Relaxed structures: In0.9375Al0.0625P/AlP0.375Sb0.625 on InP(001)

Each layer is strained to the substrate's lattice, and an alloy is one quasirandom cell.

A superlattice of the two layers (Al25In23P35Sb13), relaxed in r2SCAN:
96
Lattice="8.3226 0 0 0 8.3226 0 0 0 35.1652" pbc="T T T"
In 4.116 0.019 0.56
In 0.045 0.105 0.65
In 0.045 4.056 0.65
In 4.116 4.142 0.56
P 6.219 0.026 2.042
P 6.219 4.136 2.042
P 2.105 0.035 2.141
P 2.105 4.127 2.141
In 6.242 6.242 3.51
In 6.213 2.081 3.571
In 2.083 6.242 3.571
In 2.109 2.081 3.666
P 4.179 6.242 5.03
P 8.307 6.242 5.023
P 4.197 2.081 5.132
P 8.288 2.081 5.078
In 8.295 4.185 6.543
In 8.295 8.299 6.543
In 4.19 4.197 6.562
In 4.19 8.287 6.562
P 2.077 4.165 7.996
P 2.077 8.319 7.996
P 6.247 4.271 8.088
P 6.247 8.213 8.088
In 2.081 2.081 9.474
In 6.244 2.081 9.454
In 2.08 6.242 9.478
Al 6.245 6.242 9.461
P 4.28 6.242 10.844
P 8.206 6.242 10.84
P 4.176 2.081 10.94
P 8.311 2.081 10.94
In 4.21 4.186 12.385
In 8.278 4.191 12.377
In 4.21 8.298 12.385
In 8.278 8.293 12.377
P 2.079 4.19 13.792
P 2.079 8.294 13.792
P 6.249 4.173 13.94
P 6.249 8.311 13.94
In 2.063 2.081 15.231
In 2.088 6.242 15.3
In 6.261 2.081 15.419
In 6.247 6.242 15.457
P 4.08 2.081 16.801
P 0.086 2.081 16.863
P 0.082 6.242 16.887
P 4.094 6.242 16.881
Al 0.176 0.002 18.131
Al 4.004 0.036 18.085
Al 4.004 4.125 18.085
Al 0.176 4.159 18.131
Sb 6.229 0.026 19.512
Sb 6.229 4.135 19.512
P 2.111 0.021 19.555
P 2.111 4.14 19.555
Al 2.19 6.242 20.824
Al 2.1 2.081 20.913
Al 6.087 6.242 21.044
Al 6.239 2.081 21.133
P 0.048 2.081 22.31
P 4.119 2.081 22.313
P 4.086 6.242 22.323
Sb 0.032 6.242 22.401
Al 4.131 0.009 23.61
Al 4.131 4.152 23.61
Al 0.015 0.198 23.782
Al 0.015 3.964 23.782
Sb 2.132 0.065 25.309
Sb 6.181 0.061 25.312
Sb 2.132 4.096 25.309
Sb 6.181 4.1 25.312
Al 2.082 6.242 26.798
Al 6.245 6.242 26.866
Al 2.245 2.081 26.985
Al 6.045 2.081 27.04
Sb 0.027 2.081 28.44
Sb 4.121 6.242 28.443
P 4.1 2.081 28.465
Sb 0.05 6.242 28.453
Al 4.018 0.16 29.899
Al 4.018 4.002 29.899
Al 0.176 0.009 30.062
Al 0.176 4.152 30.062
P 2.155 0.049 31.42
Sb 6.203 0.053 31.403
P 2.155 4.112 31.42
Sb 6.203 4.108 31.403
Al 2.252 6.242 32.658
Al 2.106 2.081 32.82
Al 6.028 6.242 32.903
Al 6.256 2.081 33.064
Sb 0.041 6.242 34.132
P 0.072 2.081 34.196
P 4.119 2.081 34.199
P 4.07 6.242 34.218
